Relaxed point defects in Tm2TiO5 (Pnma)

Each is one defect in a periodic cell, named by the atoms that it adds and removes. Nearby atoms may have rearranged, and its site needn't be the most stable one. Unless it was free, the lattice is the bulk crystal's, which may come from another functional.

Tm in place of one Ti atom (O60Ti11Tm25, charge +2, atomic moments summing to 0.9 μB), loosely relaxed in HSE06:
96
Lattice="10.1788 0 0 0 10.8595 0 0 0 11.119" pbc="T T T"
O 2.3 4.442 0.459
O 2.304 8.099 0.536
Tm 3.743 6.299 0.627
Tm 3.739 9.791 0.642
Tm 3.763 2.797 0.651
O 2.74 0.863 0.823
O 5.001 0.883 1.206
O 7.55 0.919 1.207
Ti 8.445 2.691 1.245
O 5.08 4.533 1.18
O 7.84 4.503 1.241
O 5.094 8.079 1.178
O 7.904 8.191 1.223
Ti 8.456 10.056 1.177
O 0.047 10.437 1.156
Ti 8.499 6.348 1.273
O 0.029 2.57 1.519
O 0.041 6.303 1.679
Tm 1.232 4.507 2.516
Tm 1.303 0.92 2.634
O 2.523 2.748 2.629
O 2.573 6.28 2.603
Tm 1.305 8.024 2.561
O 2.43 9.879 2.675
O 7.635 6.343 2.946
O 7.71 9.986 2.948
O 7.654 2.691 2.973
Tm 6.35 4.528 3.047
Tm 6.368 8.153 3.04
Tm 6.336 0.894 3.142
O 5.097 2.71 3.891
O 5.124 6.319 3.903
O 5.061 9.949 3.857
O 2.725 0.894 4.338
Ti 3.373 2.704 4.317
O 10.155 4.514 4.346
Ti 3.412 6.298 4.334
O 10.146 8.138 4.326
Ti 3.345 9.948 4.34
O 2.714 4.505 4.37
O 2.736 8.112 4.389
O 10.16 0.9 4.451
Tm 8.778 2.734 4.907
Tm 8.835 6.339 4.889
Tm 8.79 9.918 4.912
O 7.393 0.892 5.04
O 7.435 4.536 5.014
O 7.394 8.143 5.018
O 2.777 2.641 6.144
O 2.807 6.299 6.128
Tm 1.374 4.512 6.203
Tm 1.376 8.128 6.208
O 2.748 10.039 6.203
Tm 1.206 0.918 6.275
O 10.177 9.866 6.649
O 10.161 2.781 6.652
O 0.063 6.331 6.696
Ti 6.729 0.882 6.819
O 7.354 2.709 6.792
Ti 6.839 4.574 6.808
O 7.53 6.353 6.773
Ti 6.795 8.128 6.831
O 7.416 9.944 6.782
O 5.106 4.635 7.168
O 4.986 0.851 7.272
O 5.07 8.151 7.284
Tm 4.109 2.812 7.922
Tm 3.87 6.331 8.083
O 2.553 8.118 8.137
Tm 3.902 9.857 8.129
O 2.623 4.432 8.181
O 7.51 0.899 8.5
Tm 8.915 2.689 8.514
O 7.626 4.55 8.515
O 7.608 8.118 8.523
Tm 8.903 9.955 8.491
Tm 8.958 6.34 8.573
O 10.101 0.871 8.839
O 2.562 1.62 8.909
O 0.005 4.535 9.317
O 10.169 8.181 9.39
Ti 1.705 4.565 9.777
Ti 1.705 8.136 9.819
O 2.378 6.32 9.853
O 2.386 9.915 9.867
O 2.227 2.583 9.97
O 5.124 2.766 9.951
O 5.146 6.322 9.964
O 5.138 9.903 9.989
Tm 6.425 0.91 10.38
Tm 1.181 0.696 10.453
Tm 6.519 4.543 10.477
Tm 6.516 8.113 10.483
O 7.873 10.002 10.54
O 7.92 2.678 10.552
O 7.912 6.328 10.591

Tm in place of one Ti atom (O60Ti11Tm25, charge +1), loosely relaxed in HSE06:
96
Lattice="10.1788 0 0 0 10.8595 0 0 0 11.119" pbc="T T T"
O 2.308 4.395 0.449
O 2.323 8.123 0.536
Tm 3.743 6.301 0.627
Tm 3.774 2.655 0.688
Tm 3.763 9.934 0.683
O 2.528 0.873 0.82
O 5.136 0.886 1.169
O 7.781 0.924 1.222
O 5.07 4.525 1.183
O 7.819 4.522 1.242
O 5.089 8.092 1.178
O 7.882 8.173 1.219
Ti 8.498 10.023 1.183
O 0.086 10.327 1.19
Ti 8.478 2.721 1.261
Ti 8.494 6.347 1.27
O 0.043 2.641 1.598
O 0.041 6.308 1.669
Tm 1.248 4.504 2.511
Tm 1.316 8.05 2.541
Tm 1.306 0.919 2.628
O 2.541 2.744 2.645
O 2.575 6.292 2.594
O 2.464 9.89 2.688
O 7.7 9.969 2.936
Tm 6.341 0.896 3.043
O 7.638 2.711 2.964
Tm 6.333 4.53 3.04
O 7.632 6.345 2.95
Tm 6.358 8.155 3.031
O 5.102 2.709 3.894
O 5.12 6.324 3.904
O 5.069 9.955 3.859
O 2.738 0.896 4.341
Ti 3.381 2.697 4.331
O 10.157 4.531 4.338
Ti 3.407 6.306 4.329
O 10.146 8.139 4.309
O 2.72 4.511 4.372
O 2.736 8.121 4.392
Ti 3.357 9.964 4.356
O 10.148 0.902 4.491
Tm 8.767 2.733 4.9
Tm 8.835 6.343 4.882
Tm 8.774 9.926 4.904
O 7.386 0.896 5.035
O 7.429 4.544 5.014
O 7.386 8.139 5.016
O 2.805 6.305 6.126
O 2.759 2.643 6.151
Tm 1.371 4.515 6.198
Tm 1.374 8.135 6.21
O 2.729 10.046 6.219
Tm 1.159 0.924 6.364
O 10.148 9.827 6.646
O 10.137 2.824 6.652
O 0.062 6.336 6.701
Ti 6.718 0.887 6.81
O 7.346 2.717 6.79
Ti 6.835 4.578 6.807
O 7.536 6.354 6.774
Ti 6.788 8.124 6.825
O 7.398 9.941 6.777
O 4.97 0.857 7.237
O 5.102 4.634 7.165
O 5.065 8.147 7.278
Tm 4.103 2.804 7.938
Tm 3.858 6.329 8.085
O 2.561 8.113 8.146
Tm 3.905 9.87 8.138
O 2.627 4.436 8.182
O 7.489 0.9 8.499
Tm 8.889 2.688 8.51
O 7.618 4.555 8.519
O 7.601 8.115 8.521
Tm 8.868 9.957 8.474
Tm 8.959 6.341 8.585
O 10.103 0.872 8.694
O 2.551 1.57 8.85
O 0.003 4.528 9.333
O 10.176 8.198 9.405
Ti 1.71 4.539 9.79
Ti 1.717 8.136 9.837
O 2.222 2.537 9.923
O 5.125 2.754 9.947
O 2.373 6.308 9.867
O 2.409 9.913 9.856
O 5.143 6.324 9.96
O 5.149 9.916 9.986
Tm 1.142 0.64 10.404
Tm 6.453 0.912 10.475
Tm 6.497 4.534 10.489
Tm 6.496 8.124 10.491
O 7.892 9.993 10.544
O 7.933 2.696 10.562
O 7.906 6.329 10.586

Tm in place of one Ti atom (O60Ti11Tm25, atomic moments summing to 0.9 μB), loosely relaxed in HSE06:
96
Lattice="10.1788 0 0 0 10.8595 0 0 0 11.119" pbc="T T T"
O 2.281 4.579 0.537
O 2.281 8.089 0.537
Tm 3.717 2.862 0.638
Tm 3.719 6.334 0.639
Tm 3.717 9.805 0.638
O 2.686 0.903 0.733
O 4.975 0.902 1.23
O 5.07 4.561 1.183
O 5.07 8.108 1.182
O 7.584 0.904 1.265
Ti 8.431 2.686 1.283
O 7.807 4.509 1.275
Ti 8.457 6.333 1.299
O 7.809 8.158 1.275
Ti 8.431 9.982 1.283
O 10.175 2.615 1.612
O 10.175 10.052 1.611
O 10.174 6.332 1.691
Tm 1.212 4.54 2.511
Tm 1.213 8.125 2.511
Tm 1.277 0.903 2.559
O 2.5 2.759 2.594
O 2.519 6.333 2.579
O 2.5 9.907 2.594
O 7.64 2.704 3.009
O 7.622 6.333 2.995
O 7.64 9.964 3.008
Tm 6.337 4.525 3.072
Tm 6.337 8.142 3.072
Tm 6.337 0.904 3.172
O 5.088 2.727 3.861
O 5.095 6.332 3.866
O 5.088 9.94 3.861
O 2.728 0.903 4.295
Ti 3.359 2.73 4.273
O 2.684 4.537 4.302
Ti 3.369 6.333 4.271
O 2.684 8.129 4.302
Ti 3.36 9.936 4.273
O 10.155 0.902 4.392
O 10.123 4.529 4.371
O 10.124 8.139 4.37
Tm 8.819 2.721 4.938
Tm 8.797 6.334 4.933
Tm 8.819 9.946 4.938
O 7.412 0.904 5.045
O 7.393 4.528 5.046
O 7.393 8.141 5.046
O 2.787 2.726 6.067
O 2.802 6.332 6.071
O 2.787 9.94 6.067
Tm 1.388 0.903 6.228
Tm 1.375 4.53 6.185
Tm 1.376 8.136 6.184
O 0.042 2.74 6.7
O 0.04 6.332 6.717
O 0.043 9.925 6.7
Ti 6.775 0.904 6.843
O 7.47 2.713 6.812
O 7.49 6.334 6.818
O 7.471 9.955 6.811
Ti 6.81 4.527 6.856
Ti 6.81 8.142 6.855
O 5.056 0.902 7.201
O 5.088 4.528 7.244
O 5.088 8.141 7.243
Tm 3.875 6.334 8.047
O 2.592 0.903 8.085
Tm 3.844 2.714 8.066
O 2.546 4.54 8.096
O 2.546 8.128 8.096
Tm 3.844 9.953 8.066
O 7.501 0.903 8.545
Tm 8.926 2.692 8.579
O 7.627 4.541 8.556
Tm 8.953 6.334 8.604
O 7.626 8.128 8.556
Tm 8.926 9.976 8.579
O 9.947 0.903 9.194
O 0.008 4.514 9.394
O 0.008 8.154 9.395
Ti 1.733 4.554 9.806
O 2.452 6.333 9.84
Ti 1.733 8.113 9.806
Tm 1.64 0.903 9.944
O 2.493 2.834 9.9
O 2.494 9.83 9.899
O 5.159 2.725 9.976
O 5.155 6.333 9.953
O 5.159 9.943 9.976
Tm 6.445 0.904 10.419
Tm 6.494 4.533 10.486
Tm 6.494 8.135 10.486
O 7.888 2.702 10.603
O 7.902 6.333 10.613
O 7.888 9.967 10.604

Tm in place of one Ti atom (O60Ti11Tm25, charge -1), loosely relaxed in HSE06:
96
Lattice="10.1788 0 0 0 10.8595 0 0 0 11.119" pbc="T T T"
O 2.285 4.555 0.539
O 2.284 8.112 0.54
Tm 3.714 6.333 0.635
O 2.443 0.903 0.713
Tm 3.732 2.716 0.658
Tm 3.733 9.952 0.659
O 5.107 0.902 1.195
O 5.054 4.539 1.184
O 5.054 8.13 1.184
O 7.824 0.904 1.277
Ti 8.464 2.715 1.293
O 7.786 4.527 1.274
Ti 8.451 6.334 1.301
O 7.788 8.141 1.275
Ti 8.465 9.953 1.292
O 0.017 2.701 1.66
O 10.172 6.332 1.699
O 0.018 9.97 1.659
Tm 1.269 0.904 2.539
Tm 1.232 4.534 2.511
Tm 1.231 8.132 2.511
O 2.523 2.746 2.604
O 2.533 6.334 2.574
O 2.522 9.92 2.604
O 7.628 2.719 2.994
O 7.618 6.333 3.001
O 7.629 9.949 2.995
Tm 6.336 0.904 3.058
Tm 6.322 4.525 3.058
Tm 6.323 8.143 3.057
O 5.092 2.721 3.864
O 5.091 6.333 3.873
O 5.092 9.947 3.865
O 2.715 0.903 4.307
Ti 3.367 2.723 4.279
O 2.69 4.537 4.305
Ti 3.365 6.333 4.273
O 2.69 8.13 4.305
Ti 3.367 9.944 4.279
O 10.131 0.904 4.402
O 10.125 4.533 4.376
O 10.123 8.136 4.376
Tm 8.804 2.713 4.934
Tm 8.801 6.333 4.931
Tm 8.805 9.956 4.935
O 7.401 0.904 5.032
O 7.384 4.531 5.042
O 7.385 8.139 5.042
O 2.78 2.732 6.069
O 2.796 6.333 6.074
O 2.781 9.933 6.069
Tm 1.381 0.902 6.219
Tm 1.37 4.526 6.189
Tm 1.37 8.141 6.189
O 0.031 2.74 6.7
O 0.043 6.332 6.726
O 0.031 9.926 6.702
Ti 6.765 0.904 6.829
O 7.459 2.719 6.806
O 7.5 6.334 6.815
O 7.459 9.949 6.806
Ti 6.81 4.531 6.852
Ti 6.81 8.136 6.852
O 5.043 0.903 7.155
O 5.086 4.535 7.233
O 5.086 8.135 7.234
O 2.601 0.903 8.053
Tm 3.85 2.706 8.071
O 2.553 4.539 8.099
Tm 3.862 6.333 8.056
O 2.552 8.128 8.099
Tm 3.851 9.961 8.072
O 7.466 0.903 8.542
Tm 8.894 2.689 8.577
O 7.617 4.546 8.558
Tm 8.954 6.333 8.613
O 7.617 8.121 8.558
Tm 8.894 9.976 8.578
O 9.902 0.903 9.184
O 0.016 4.499 9.404
O 0.016 8.167 9.405
Ti 1.748 4.533 9.823
O 2.44 6.332 9.849
Ti 1.747 8.132 9.823
Tm 1.61 0.902 9.902
O 2.511 2.817 9.887
O 2.512 9.846 9.888
O 5.172 2.713 9.962
O 5.15 6.333 9.952
O 5.173 9.955 9.963
Tm 6.466 0.904 10.511
Tm 6.469 4.523 10.497
Tm 6.47 8.144 10.498
O 7.893 2.722 10.615
O 7.904 6.332 10.611
O 7.892 9.947 10.615

One Tm vacancy (O60Ti12Tm23, charge -3), loosely relaxed in r2SCAN:
95
Lattice="10.1788 0 0 0 10.8595 0 0 0 11.119" pbc="T T T"
O 2.324 0.905 0.505
O 2.324 4.537 0.515
O 2.325 8.132 0.515
Tm 3.688 2.707 0.648
Tm 3.721 6.334 0.639
Tm 3.689 9.963 0.648
O 5.046 0.905 1.178
O 5.047 4.527 1.175
O 5.047 8.141 1.174
O 7.76 0.905 1.27
Ti 8.449 2.712 1.3
O 7.764 4.528 1.265
Ti 8.446 6.334 1.285
O 7.764 8.142 1.264
Ti 8.448 9.957 1.3
O 0.014 2.734 1.615
O 0.007 6.334 1.634
O 0.014 9.934 1.614
Tm 1.234 0.904 2.546
O 2.498 2.729 2.547
Tm 1.226 4.524 2.483
O 2.523 6.334 2.512
Tm 1.226 8.146 2.483
O 2.498 9.94 2.548
O 7.629 2.724 3.006
O 7.634 6.335 3.006
O 7.629 9.946 3.006
Tm 6.316 0.905 3.083
Tm 6.318 4.518 3.071
Tm 6.318 8.151 3.071
O 5.108 2.734 3.83
O 5.091 6.335 3.834
O 5.108 9.935 3.829
O 9.953 0.905 4.146
O 2.821 0.905 4.221
O 2.64 4.551 4.234
Ti 3.345 6.335 4.244
O 2.64 8.118 4.234
Ti 3.365 2.687 4.3
O 10.108 4.544 4.311
O 10.108 8.124 4.31
Ti 3.365 9.983 4.3
Tm 8.868 2.688 4.946
Tm 8.821 6.335 4.931
Tm 8.868 9.98 4.946
O 7.38 4.529 5.048
O 7.38 8.141 5.048
O 7.368 0.905 5.065
O 2.979 2.877 6.069
O 2.852 6.334 6.067
O 2.98 9.791 6.069
Tm 1.391 4.504 6.169
Tm 1.39 8.165 6.169
O 0.096 6.335 6.714
O 7.421 2.712 6.849
O 10.046 3.092 6.767
O 7.551 6.334 6.83
O 10.046 9.577 6.767
O 7.421 9.957 6.849
Ti 6.798 0.905 6.872
Ti 6.835 4.526 6.868
Ti 6.835 8.143 6.868
O 5.078 0.905 7.278
O 5.115 4.573 7.319
O 5.115 8.096 7.319
Tm 3.827 2.699 8.044
Tm 3.827 9.97 8.045
O 2.532 4.541 8.123
Tm 3.86 6.335 8.062
O 2.531 8.128 8.123
O 2.671 0.905 8.23
O 7.659 0.905 8.571
Tm 8.975 2.726 8.601
O 7.661 4.536 8.582
Tm 8.985 6.334 8.6
O 7.661 8.133 8.581
Tm 8.976 9.943 8.601
O 10.165 0.905 9.405
O 10.152 4.557 9.506
O 10.152 8.113 9.506
Ti 1.738 0.905 9.794
Ti 1.721 4.534 9.834
Ti 1.722 8.135 9.834
O 2.371 2.743 9.875
O 2.428 6.334 9.866
O 2.371 9.926 9.874
O 5.133 2.722 9.964
O 5.145 6.334 9.959
O 5.133 9.947 9.964
Tm 6.46 0.905 10.485
Tm 6.464 4.519 10.484
Tm 6.464 8.15 10.483
O 7.859 2.715 10.613
O 7.873 6.335 10.6
O 7.86 9.954 10.612

One Tm vacancy (O60Ti12Tm23, charge -1, atomic moments summing to 1.6 μB), relaxed in r2SCAN:
95
Lattice="10.1788 0 0 0 10.8595 0 0 0 11.119" pbc="T T T"
O 2.351 0.905 0.476
O 2.321 4.529 0.52
O 2.322 8.141 0.52
Tm 3.732 2.718 0.611
Tm 3.723 6.334 0.632
Tm 3.732 9.952 0.611
O 5.062 0.906 1.183
O 5.047 4.527 1.182
O 5.047 8.142 1.181
O 7.788 0.905 1.279
Ti 8.46 2.717 1.298
O 7.778 4.525 1.272
Ti 8.456 6.335 1.293
O 7.777 8.144 1.272
Ti 8.46 9.952 1.298
O 0.03 2.703 1.643
O 0.03 9.966 1.643
O 0.019 6.334 1.659
Tm 1.282 0.905 2.374
O 2.541 2.7 2.534
Tm 1.218 4.521 2.485
O 2.521 6.334 2.542
Tm 1.218 8.149 2.484
O 2.54 9.969 2.535
O 7.653 2.724 3.017
O 7.626 6.335 3.005
O 7.654 9.945 3.017
Tm 6.35 0.904 3.072
Tm 6.315 4.523 3.059
Tm 6.314 8.147 3.058
O 5.114 2.698 3.843
O 5.098 6.335 3.845
O 5.114 9.971 3.843
O 9.998 0.905 4.194
O 2.699 0.906 4.287
Ti 3.372 2.687 4.27
O 2.683 4.519 4.253
O 10.107 4.551 4.32
Ti 3.359 6.334 4.256
O 2.682 8.149 4.253
O 10.107 8.117 4.32
Ti 3.372 9.982 4.27
Tm 8.807 6.335 4.926
Tm 8.778 2.807 5.009
Tm 8.779 9.863 5.01
O 7.46 0.905 5.058
O 7.363 4.543 5.058
O 7.363 8.126 5.057
O 2.937 2.826 6.06
O 2.82 6.334 6.059
O 2.937 9.843 6.058
Tm 1.352 4.519 6.176
Tm 1.352 8.15 6.176
O 0.075 6.334 6.716
O 7.398 2.728 6.849
O 10.034 3.083 6.759
O 7.534 6.334 6.839
O 10.035 9.587 6.758
O 7.399 9.941 6.848
Ti 6.81 0.905 6.865
Ti 6.804 4.544 6.891
Ti 6.804 8.125 6.89
O 5.085 0.905 7.25
O 5.079 4.569 7.302
O 5.078 8.1 7.3
Tm 3.851 2.701 8.064
O 2.524 4.531 8.107
Tm 3.845 6.335 8.065
O 2.525 8.137 8.107
Tm 3.851 9.969 8.062
O 2.676 0.905 8.183
O 7.654 0.905 8.563
Tm 8.968 2.727 8.613
O 7.643 4.538 8.588
Tm 8.978 6.335 8.618
O 7.643 8.131 8.588
Tm 8.968 9.942 8.612
O 10.171 0.905 9.394
O 10.152 4.548 9.495
O 10.152 8.122 9.495
Ti 1.744 0.905 9.756
Ti 1.72 4.53 9.829
Ti 1.719 8.14 9.829
O 2.387 2.737 9.86
O 5.148 2.717 9.947
O 2.414 6.335 9.861
O 2.387 9.933 9.86
O 5.147 9.951 9.947
O 5.139 6.335 9.953
Tm 6.473 0.904 10.492
Tm 6.465 4.527 10.495
Tm 6.466 8.143 10.495
O 7.87 2.714 10.616
O 7.876 6.335 10.61
O 7.872 9.955 10.616

One Tm vacancy (O60Ti12Tm23, charge +1), loosely relaxed in r2SCAN:
95
Lattice="10.1788 0 0 0 10.8595 0 0 0 11.119" pbc="T T T"
O 2.316 0.935 0.473
O 2.253 4.55 0.52
O 2.287 8.16 0.511
Tm 3.708 2.745 0.623
Tm 3.704 6.367 0.641
Tm 3.712 9.955 0.623
O 5.003 0.919 1.195
O 4.998 4.561 1.19
O 5.039 8.159 1.183
O 7.741 0.926 1.309
O 7.738 4.54 1.299
Ti 8.441 6.346 1.333
O 7.785 8.161 1.308
Ti 8.444 9.983 1.342
Ti 8.408 2.731 1.357
O 10.174 6.322 1.741
O 0.014 10.01 1.685
O 10.144 2.735 1.763
Tm 1.329 0.916 2.391
O 2.53 2.75 2.549
Tm 1.217 4.539 2.509
O 2.51 6.37 2.529
Tm 1.18 8.179 2.481
O 2.539 9.957 2.53
O 7.525 2.741 3.012
O 7.621 6.339 3.044
O 7.628 9.977 3.05
Tm 6.246 0.896 3.089
Tm 6.239 4.567 3.071
Tm 6.319 8.171 3.073
O 5.097 6.392 3.823
O 5.072 2.742 3.902
O 5.099 9.945 3.858
O 9.953 0.924 4.118
O 2.766 0.92 4.226
Ti 3.368 6.403 4.211
Ti 3.337 2.709 4.304
O 2.703 4.59 4.252
O 2.648 8.172 4.26
Ti 3.362 9.998 4.279
O 10.109 8.142 4.357
O 10.146 4.462 4.504
Tm 8.691 2.768 4.805
Tm 8.809 6.355 4.951
Tm 8.763 9.908 5.013
O 7.344 0.952 5.055
O 7.344 4.529 5.055
O 7.396 8.153 5.085
O 0.008 1.145 5.528
O 2.793 2.85 6.085
O 2.861 6.38 6.058
O 2.925 9.854 6.075
Tm 1.543 4.697 6.15
Tm 1.389 8.187 6.2
O 0.103 6.333 6.74
O 9.996 9.525 6.815
Ti 6.884 0.977 6.88
O 7.873 2.764 6.866
Ti 6.894 4.532 6.901
O 7.55 6.332 6.858
Ti 6.826 8.161 6.902
O 7.4 10.002 6.872
O 5.155 1.025 7.239
O 5.157 4.525 7.28
O 5.1 8.127 7.282
Tm 3.875 2.728 8.049
Tm 3.889 9.996 8.05
O 2.583 4.581 8.105
Tm 3.921 6.368 8.087
O 2.572 8.149 8.123
O 2.711 0.922 8.185
O 7.612 0.935 8.638
O 7.628 4.542 8.644
Tm 8.974 6.359 8.649
O 7.639 8.152 8.602
Tm 8.93 9.968 8.681
Tm 8.877 2.71 8.865
O 0.011 0.944 9.331
O 0.008 4.495 9.331
O 10.151 8.142 9.497
Ti 1.763 0.923 9.741
O 2.391 2.765 9.843
Ti 1.735 4.546 9.812
Ti 1.719 8.165 9.822
O 2.41 6.353 9.861
O 2.386 9.96 9.854
O 5.132 2.747 9.976
O 5.143 6.359 9.968
O 5.141 9.962 9.962
Tm 6.411 0.898 10.53
Tm 6.426 4.568 10.525
Tm 6.475 8.163 10.526
O 7.891 6.348 10.635
O 7.831 2.729 10.667
O 7.861 9.975 10.655

One Tm vacancy (O60Ti12Tm23, charge -2, atomic moments summing to 0.8 μB), relaxed in r2SCAN:
95
Lattice="10.1788 0 0 0 10.8595 0 0 0 11.119" pbc="T T T"
O 2.328 0.906 0.498
O 2.323 4.538 0.516
O 2.324 8.136 0.516
Tm 3.702 2.714 0.636
Tm 3.72 6.335 0.635
Tm 3.704 9.96 0.635
O 5.05 0.909 1.178
O 5.05 4.529 1.178
O 5.049 8.143 1.179
O 7.776 0.908 1.273
Ti 8.455 2.718 1.299
O 7.772 4.53 1.267
Ti 8.453 6.337 1.287
O 7.772 8.144 1.267
Ti 8.455 9.956 1.299
O 0.021 2.728 1.631
O 0.015 6.336 1.648
O 0.021 9.946 1.632
Tm 1.242 0.907 2.496
O 2.518 2.718 2.548
Tm 1.228 4.527 2.482
O 2.527 6.337 2.527
Tm 1.228 8.146 2.481
O 2.518 9.954 2.548
O 7.637 2.725 3.009
O 7.633 6.337 3.004
O 7.638 9.948 3.009
Tm 6.332 0.906 3.075
Tm 6.321 4.522 3.066
Tm 6.321 8.152 3.065
O 5.109 2.718 3.84
O 5.101 6.337 3.839
O 5.108 9.955 3.84
O 2.753 0.907 4.247
O 9.96 0.907 4.16
O 2.666 4.54 4.243
Ti 3.358 6.336 4.247
O 2.668 8.133 4.244
Ti 3.369 2.697 4.288
O 10.119 4.548 4.316
O 10.119 8.123 4.316
Ti 3.369 9.977 4.287
Tm 8.817 6.335 4.927
Tm 8.84 2.729 4.965
O 7.383 4.53 5.047
O 7.384 8.143 5.048
Tm 8.842 9.944 4.965
O 7.395 0.907 5.061
O 2.954 2.849 6.067
O 2.842 6.335 6.063
O 2.952 9.824 6.066
Tm 1.38 4.513 6.173
Tm 1.38 8.158 6.173
O 0.093 6.337 6.712
O 7.427 2.718 6.847
O 10.052 3.082 6.764
O 7.546 6.337 6.828
O 10.052 9.59 6.764
O 7.428 9.955 6.847
Ti 6.806 0.907 6.869
Ti 6.83 4.532 6.87
Ti 6.83 8.142 6.87
O 5.084 0.906 7.265
O 5.105 4.567 7.301
O 5.104 8.106 7.299
Tm 3.842 2.701 8.059
O 2.536 4.538 8.115
Tm 3.863 6.336 8.062
O 2.537 8.134 8.115
Tm 3.843 9.973 8.059
O 2.682 0.906 8.217
O 7.657 0.907 8.571
Tm 8.971 2.727 8.612
O 7.655 4.538 8.581
Tm 8.983 6.336 8.606
O 7.655 8.135 8.581
Tm 8.971 9.946 8.612
O 10.172 0.907 9.394
O 10.156 4.555 9.498
O 10.156 8.119 9.497
Ti 1.743 0.907 9.783
Ti 1.724 4.535 9.83
Ti 1.724 8.139 9.83
O 2.379 2.743 9.871
O 2.426 6.337 9.86
O 2.379 9.931 9.87
O 5.14 2.72 9.96
O 5.147 6.339 9.958
O 5.139 9.951 9.959
Tm 6.468 0.905 10.491
Tm 6.466 4.525 10.488
Tm 6.468 8.151 10.488
O 7.866 2.717 10.614
O 7.877 6.337 10.602
O 7.868 9.957 10.614

One Tm vacancy (O60Ti12Tm23, atomic moments summing to 0.9 μB), loosely relaxed in r2SCAN:
95
Lattice="10.1788 0 0 0 10.8595 0 0 0 11.119" pbc="T T T"
O 2.342 0.938 0.467
O 2.262 4.551 0.509
O 2.289 8.155 0.503
Tm 3.702 2.753 0.618
Tm 3.692 6.37 0.631
Tm 3.702 9.947 0.62
O 5.011 0.918 1.201
O 5.001 4.56 1.191
O 5.043 8.157 1.176
O 7.727 0.924 1.32
O 7.73 4.532 1.305
Ti 8.433 6.342 1.337
O 7.782 8.161 1.31
Ti 8.44 9.987 1.343
Ti 8.401 2.724 1.366
O 10.166 6.314 1.728
O 0.002 10.026 1.709
O 10.129 2.718 1.796
Tm 1.381 0.914 2.383
O 2.525 2.778 2.534
Tm 1.232 4.543 2.497
O 2.513 6.373 2.507
Tm 1.191 8.179 2.481
O 2.536 9.939 2.513
O 7.521 2.736 3.027
O 7.612 6.332 3.047
Tm 6.22 0.895 3.105
Tm 6.219 4.562 3.082
Tm 6.301 8.168 3.07
O 7.621 9.974 3.054
O 5.085 6.395 3.813
O 5.071 2.743 3.913
O 5.102 9.938 3.862
O 2.772 0.921 4.169
O 10.047 0.954 4.241
O 2.678 4.612 4.236
Ti 3.35 6.417 4.202
O 2.588 8.165 4.242
Ti 3.319 2.701 4.313
O 10.065 8.124 4.342
Ti 3.352 10.002 4.297
O 10.137 4.454 4.502
Tm 8.689 2.795 4.809
Tm 8.81 6.344 4.961
Tm 8.728 9.84 5.018
O 7.409 0.942 5.062
O 7.333 4.521 5.062
O 7.364 8.125 5.091
O 0.202 1.222 5.544
O 2.789 2.874 6.074
Tm 1.562 4.708 6.138
O 2.873 6.396 6.059
O 2.959 9.835 6.066
Tm 1.383 8.225 6.193
O 0.092 6.328 6.74
O 10.001 9.61 6.774
Ti 6.89 0.965 6.881
O 7.905 2.76 6.867
Ti 6.889 4.525 6.915
O 7.548 6.318 6.869
Ti 6.817 8.139 6.921
O 7.37 9.984 6.872
O 5.16 1.046 7.21
O 5.158 4.529 7.289
O 5.104 8.104 7.321
Tm 3.849 2.734 8.016
Tm 3.862 9.988 8.02
O 2.576 4.583 8.104
Tm 3.9 6.37 8.09
O 2.557 8.153 8.119
O 2.721 0.926 8.2
O 7.61 0.931 8.632
Tm 8.983 6.352 8.648
O 7.648 8.145 8.606
O 7.624 4.529 8.65
Tm 8.957 9.962 8.652
Tm 8.886 2.703 8.88
O 0.009 0.945 9.33
O -0.001 4.498 9.351
O 10.148 8.139 9.483
Ti 1.768 0.924 9.741
O 2.383 2.769 9.838
Ti 1.735 4.554 9.809
Ti 1.718 8.166 9.818
O 2.418 6.353 9.854
O 2.375 9.957 9.851
O 5.132 2.744 9.976
O 5.146 6.355 9.967
O 5.142 9.962 9.957
Tm 6.401 0.895 10.528
Tm 6.419 4.564 10.525
Tm 6.474 8.164 10.521
O 7.886 6.344 10.638
O 7.87 9.978 10.649
O 7.83 2.72 10.674
